Relaxed structures from a DFT study of one Co atom on free-standing pristine monolayer 1T-PtSe2

They can include metastable forms and reference structures, such as a clean host or a free molecule. Learned potentials proposed many of the starting structures, and made any amorphous part.

A slab (CoPt16Se32, net moment 3 μB), relaxed in r2SCAN+rVV10:
49
Lattice="14.737 0 0 -7.3685 12.7626 0 0 0 17" pbc="T T F"
Se 4.635 2.68 6.773
Se 8.225 2.68 6.773
Se 2.737 5.849 6.83
Se 6.43 5.789 6.773
Se 10.123 5.849 6.831
Se -0.939 12.215 6.831
Se 0.868 2.634 6.886
Se 11.992 2.634 6.886
Se -0.939 5.845 6.854
Se -2.78 9.034 6.854
Se 0.903 9.034 6.854
Se 4.587 9.075 6.886
Se 8.273 9.075 6.886
Se -4.658 12.204 6.886
Se 2.781 12.204 6.886
Se 6.43 12.225 6.971
Pt 2.78 1.61 8.141
Pt 6.43 1.595 8.13
Pt 10.08 1.61 8.141
Pt 4.593 4.777 8.129
Pt 8.267 4.777 8.129
Pt 6.43 7.931 8.141
Pt 0.903 4.784 8.179
Pt 11.957 4.784 8.179
Pt -0.939 7.971 8.181
Pt 2.743 7.97 8.179
Pt 10.117 7.97 8.179
Pt -2.778 11.16 8.18
Pt 0.901 11.16 8.18
Pt 13.798 1.603 8.286
Pt 4.577 11.155 8.286
Pt 8.283 11.155 8.286
Se 4.606 0.545 9.475
Se 8.253 0.545 9.475
Se 2.771 3.724 9.475
Se 6.43 3.717 9.457
Se 10.089 3.724 9.475
Se -0.939 3.758 9.54
Se -2.785 6.905 9.502
Se 0.907 6.905 9.502
Se 4.594 6.881 9.474
Se 8.265 6.882 9.475
Se -4.588 10.078 9.54
Se -0.939 10.102 9.502
Se 2.711 10.078 9.54
Se 0.993 0.578 9.662
Se 11.867 0.578 9.662
Se 6.43 9.995 9.662
Co 6.43 12.225 10.227

A slab (CoPt16Se32, net moment 1 μB), relaxed in r2SCAN+rVV10:
49
Lattice="14.737 0 0 -7.3685 12.7626 0 0 0 17" pbc="T T F"
Se 0.95 2.678 6.573
Se 4.611 2.656 6.577
Se 8.28 2.656 6.578
Se 11.941 2.677 6.573
Se -0.923 5.836 6.619
Se 2.76 5.858 6.578
Se 6.446 5.85 6.565
Se 10.13 5.858 6.578
Se -2.758 9.045 6.605
Se 0.912 9.045 6.605
Se 4.596 9.038 6.578
Se 8.294 9.037 6.577
Se -4.62 12.239 6.618
Se -0.923 12.224 6.606
Se 2.774 12.239 6.619
Se 6.445 12.196 6.573
Pt 13.814 1.596 7.799
Pt 2.773 1.622 7.931
Pt 6.446 1.597 7.916
Pt 10.117 1.622 7.931
Pt 0.947 4.785 7.932
Pt 4.6 4.785 7.898
Pt 8.291 4.785 7.898
Pt 11.943 4.784 7.931
Pt -0.923 7.975 7.936
Pt 2.762 7.977 7.915
Pt 6.445 7.982 7.898
Pt 10.129 7.977 7.915
Pt 4.619 11.145 7.932
Pt 8.271 11.145 7.93
Pt -2.768 11.17 7.936
Pt 0.921 11.17 7.936
Se 6.445 3.733 9.224
Se 4.612 6.909 9.224
Se 8.279 6.909 9.224
Se 0.903 0.542 9.293
Se 4.61 0.542 9.255
Se 8.28 0.542 9.256
Se 11.989 0.543 9.293
Se -0.923 3.703 9.291
Se 2.78 3.734 9.258
Se 10.111 3.734 9.258
Se -2.777 6.915 9.255
Se 0.931 6.916 9.256
Se -4.612 10.093 9.255
Se -0.923 10.105 9.26
Se 2.766 10.093 9.255
Se 6.446 10.084 9.258
Co -0.921 1.598 10.435

A slab (CoPt16Se32, net moment 1 μB), relaxed in r2SCAN+rVV10:
49
Lattice="14.737 0 0 -7.3685 12.7626 0 0 0 17" pbc="T T F"
Se 4.65 2.687 6.775
Se 8.24 2.688 6.775
Se 6.445 5.796 6.776
Se 2.752 5.856 6.832
Se 10.138 5.856 6.832
Se -0.923 12.222 6.832
Se 0.883 2.64 6.887
Se 12.008 2.64 6.887
Se -0.923 5.852 6.855
Se -2.764 9.041 6.855
Se 0.918 9.041 6.855
Se 4.602 9.082 6.888
Se 8.288 9.082 6.888
Se -4.642 12.211 6.887
Se 2.796 12.211 6.887
Se 6.445 12.232 6.973
Pt 2.796 1.616 8.142
Pt 6.445 1.602 8.131
Pt 10.095 1.616 8.142
Pt 4.608 4.784 8.132
Pt 8.283 4.784 8.132
Pt 6.445 7.938 8.143
Pt -2.765 4.79 8.181
Pt 0.919 4.79 8.181
Pt -4.604 7.976 8.181
Pt -0.923 7.978 8.182
Pt 2.758 7.977 8.181
Pt -2.763 11.166 8.18
Pt 0.917 11.166 8.18
Pt -0.923 1.609 8.287
Pt -6.438 11.162 8.287
Pt 4.592 11.162 8.287
Se 4.622 0.551 9.476
Se 8.269 0.551 9.476
Se 2.786 3.731 9.476
Se 6.445 3.723 9.46
Se 10.105 3.731 9.476
Se -0.923 3.764 9.541
Se -2.769 6.912 9.504
Se 0.923 6.912 9.504
Se 4.609 6.889 9.477
Se 8.281 6.889 9.477
Se -4.572 10.085 9.541
Se -0.923 10.109 9.503
Se 2.726 10.085 9.541
Se 1.008 0.584 9.663
Se 11.883 0.584 9.663
Se 6.445 10.003 9.663
Co 6.446 12.232 10.225

A slab (CoPt16Se32, net moment 3 μB), relaxed in r2SCAN+rVV10:
49
Lattice="14.737 0 0 -7.3685 12.7626 0 0 0 17" pbc="T T F"
Se 8.288 2.605 6.814
Se 6.487 5.831 6.757
Se 10.086 5.831 6.756
Se 8.286 8.948 6.756
Se -2.755 9.004 6.812
Se 0.92 8.999 6.839
Se 4.593 9.004 6.814
Se -0.921 12.188 6.839
Se 2.761 12.188 6.839
Se 4.568 2.595 6.871
Se 12.007 2.595 6.871
Se -0.887 5.787 6.871
Se 2.725 5.788 6.871
Se -4.606 12.23 6.871
Se 6.444 12.23 6.871
Se 0.919 2.616 6.95
Pt 8.287 4.75 8.109
Pt 4.636 4.763 8.13
Pt 11.938 4.763 8.129
Pt 6.451 7.931 8.109
Pt 10.124 7.931 8.107
Pt 8.288 11.086 8.129
Pt 6.448 1.551 8.164
Pt 10.127 1.551 8.164
Pt -0.923 7.938 8.163
Pt 2.761 7.938 8.164
Pt -2.762 11.123 8.163
Pt 0.919 11.125 8.165
Pt 4.601 11.124 8.164
Pt 2.771 1.547 8.268
Pt 13.804 1.547 8.268
Pt 0.919 4.755 8.268
Se 8.288 6.871 9.437
Se 4.637 0.47 9.523
Se 8.288 0.494 9.487
Se 11.938 0.47 9.524
Se 6.467 3.698 9.459
Se 10.109 3.699 9.458
Se -2.793 6.881 9.458
Se 0.919 6.91 9.523
Se 4.63 6.88 9.459
Se -4.612 10.032 9.457
Se 6.451 10.034 9.458
Se -0.927 10.059 9.486
Se 2.765 10.059 9.487
Se 0.919 0.396 9.644
Se -1.004 3.726 9.644
Se 2.842 3.727 9.644
Co 0.92 2.617 10.244

A slab (CoPt16Se32, net moment 3 μB), relaxed in r2SCAN+rVV10:
49
Lattice="14.737 0 0 -7.3685 12.7626 0 0 0 17" pbc="T T F"
Se 2.523 12.337 6.811
Se 8.264 2.671 6.949
Se -0.973 12.264 6.939
Se 12.016 2.634 7.04
Se 4.546 2.685 7.023
Se -0.912 5.844 7.028
Se 2.762 5.878 7.04
Se 6.417 5.933 7.039
Se 10.145 5.852 7.012
Se -2.76 9.034 7.022
Se 0.93 9.038 7.007
Se -4.643 12.242 7.042
Se 0.889 2.643 7.08
Se 8.318 9.048 7.139
Se 4.668 9.119 7.171
Se 6.453 12.208 7.157
Pt 6.419 1.62 8.287
Pt 10.084 1.6 8.27
Pt -2.757 4.775 8.348
Pt 8.279 4.793 8.301
Pt -0.908 7.976 8.344
Pt -2.766 11.172 8.328
Pt 0.865 11.188 8.282
Pt 4.397 11.281 8.256
Pt 2.755 1.607 8.379
Pt 0.921 4.799 8.371
Pt 4.596 4.814 8.357
Pt -4.566 7.95 8.386
Pt 2.773 8.006 8.371
Pt -0.924 1.617 8.453
Pt 6.49 7.987 8.485
Pt -6.336 11.121 8.491
Se 8.25 0.552 9.591
Se 6.451 3.734 9.644
Se 10.107 3.715 9.637
Se 2.7 10.176 9.632
Se 4.617 0.538 9.653
Se 2.768 3.74 9.699
Se -0.921 3.758 9.717
Se 8.361 6.84 9.73
Se -2.728 6.889 9.684
Se 0.928 6.93 9.679
Se 4.595 6.922 9.725
Se -4.483 10.057 9.749
Se -0.929 10.11 9.657
Co 6.239 11.886 9.766
Se 0.941 0.541 9.872
Se 11.868 0.681 9.853
Se 6.986 9.78 10.189

A slab (CoPt16Se32, net moment 1 μB), relaxed in r2SCAN+rVV10:
49
Lattice="14.737 0 0 -7.3685 12.7626 0 0 0 17" pbc="T T F"
Se 0.919 2.654 6.213
Se 4.661 2.693 6.183
Se 8.287 2.672 6.219
Se 11.912 2.695 6.182
Se -0.923 5.848 6.223
Se 2.761 5.848 6.222
Se 6.455 5.845 6.22
Se 10.119 5.846 6.219
Se -2.767 9.044 6.223
Se 0.919 9.041 6.222
Se 4.605 9.043 6.222
Se 8.288 8.976 6.184
Se -4.612 12.234 6.214
Se -0.926 12.233 6.223
Se 2.763 12.233 6.223
Se 6.451 12.235 6.213
Pt 2.769 1.601 7.509
Pt 6.438 1.597 7.549
Pt 10.136 1.597 7.549
Pt 13.806 1.601 7.508
Pt 0.919 4.782 7.545
Pt 4.6 4.781 7.549
Pt 11.974 4.781 7.549
Pt -0.924 7.977 7.548
Pt 2.762 7.977 7.548
Pt 6.449 7.984 7.549
Pt 10.126 7.984 7.549
Pt -2.77 11.171 7.547
Pt 0.919 11.169 7.548
Pt 4.608 11.171 7.546
Pt 8.287 11.159 7.51
Pt 8.287 4.787 7.559
Co 0.918 0.533 8.694
Se 4.576 0.54 8.868
Se 8.287 0.536 8.872
Se 11.999 0.54 8.866
Se -0.915 3.696 8.866
Se 2.753 3.697 8.867
Se 6.442 3.722 8.882
Se 10.132 3.722 8.882
Se -2.768 6.913 8.872
Se 0.919 6.909 8.872
Se 4.606 6.913 8.872
Se 8.287 6.918 8.882
Se -4.627 10.125 8.868
Se -0.927 10.107 8.873
Se 2.766 10.107 8.872
Se 6.465 10.125 8.867
Se 0.93 0.522 10.818

A slab (CoPt16Se32, net moment 1 μB), relaxed in r2SCAN+rVV10:
49
Lattice="14.737 0 0 -7.3685 12.7626 0 0 0 17" pbc="T T F"
Se 8.325 8.784 6.809
Se 6.457 5.827 6.949
Se 10.136 5.793 6.938
Se 4.556 2.596 7.04
Se 8.304 2.6 7.024
Se 11.991 2.626 7.043
Se -0.91 5.861 7.023
Se 2.762 5.865 7.013
Se -2.758 9.054 7.006
Se 0.929 9.057 7.028
Se 4.613 9.096 7.04
Se -0.937 12.221 7.039
Se 0.908 2.685 7.139
Se 2.801 12.216 7.081
Se -4.698 12.252 7.171
Se 6.471 12.252 7.158
Pt -2.759 4.787 8.328
Pt 4.612 4.779 8.302
Pt 8.29 4.755 8.287
Pt 6.474 7.94 8.269
Pt 10.149 7.924 8.281
Pt -0.92 7.994 8.344
Pt 2.777 7.994 8.348
Pt 8.301 10.935 8.253
Pt 6.435 1.579 8.358
Pt 10.134 1.588 8.38
Pt 0.932 4.839 8.387
Pt -2.786 11.166 8.37
Pt 0.917 11.167 8.371
Pt 2.74 1.632 8.485
Pt -0.929 1.722 8.493
Pt 4.596 11.16 8.454
Se 6.443 3.725 9.644
Se 4.632 6.901 9.637
Se 8.3 6.875 9.591
Se -4.63 10.019 9.63
Se 4.61 0.523 9.725
Se 8.28 0.533 9.699
Se 10.128 3.735 9.654
Se 2.799 3.826 9.731
Se -0.934 3.858 9.75
Se -2.758 6.91 9.656
Se 0.932 6.962 9.684
Se -0.932 10.107 9.679
Se 2.74 10.092 9.718
Co 6.861 12.227 9.767
Se 11.965 0.549 9.874
Se 6.379 9.944 9.853
Se 0.939 1.169 10.191

A slab (CoPt16Se32, net moment 1 μB), relaxed in r2SCAN+rVV10:
49
Lattice="14.737 0 0 -7.3685 12.7626 0 0 0 17" pbc="T T F"
Se 5.883 12.526 6.811
Se 0.905 2.672 7.128
Se -4.438 12.205 7.147
Co 0.712 0.169 7.233
Se 4.622 2.668 7.282
Se 8.237 2.669 7.316
Se 11.858 2.733 7.251
Se 10.127 5.838 7.344
Se -0.936 5.855 7.347
Se 2.761 5.854 7.302
Se 6.444 5.856 7.321
Se 4.604 9.027 7.275
Se 2.649 12.247 7.27
Se -2.741 9.008 7.408
Se 0.915 9.041 7.357
Se 8.369 9.014 7.368
Se -0.929 12.197 7.363
Pt 2.769 1.595 8.547
Pt 13.705 1.66 8.508
Pt 4.578 11.201 8.515
Pt 10.075 1.608 8.614
Pt 0.92 4.776 8.621
Pt 4.602 4.784 8.629
Pt 2.778 7.974 8.643
Pt 6.454 7.992 8.629
Pt 6.421 1.587 8.651
Pt 8.268 4.789 8.656
Pt 11.965 4.778 8.672
Pt -4.574 7.93 8.718
Pt -0.9 7.956 8.713
Pt -6.259 11.036 8.744
Pt -2.75 11.12 8.73
Pt 0.918 11.153 8.699
Se 0.885 0.517 9.843
Se 6.47 10.189 9.828
Se 11.952 0.551 9.862
Se 2.751 3.679 9.92
Se 4.548 0.548 9.96
Se 8.271 0.536 9.988
Se -0.907 3.686 9.958
Se 6.423 3.719 9.972
Se 10.11 3.714 9.977
Se 0.959 6.866 9.977
Se 4.616 6.917 9.96
Se 8.269 6.911 9.993
Se 2.836 10.11 9.961
Se -2.723 6.876 10.061
Se -0.913 10.08 10.051
Se -4.407 9.94 10.189
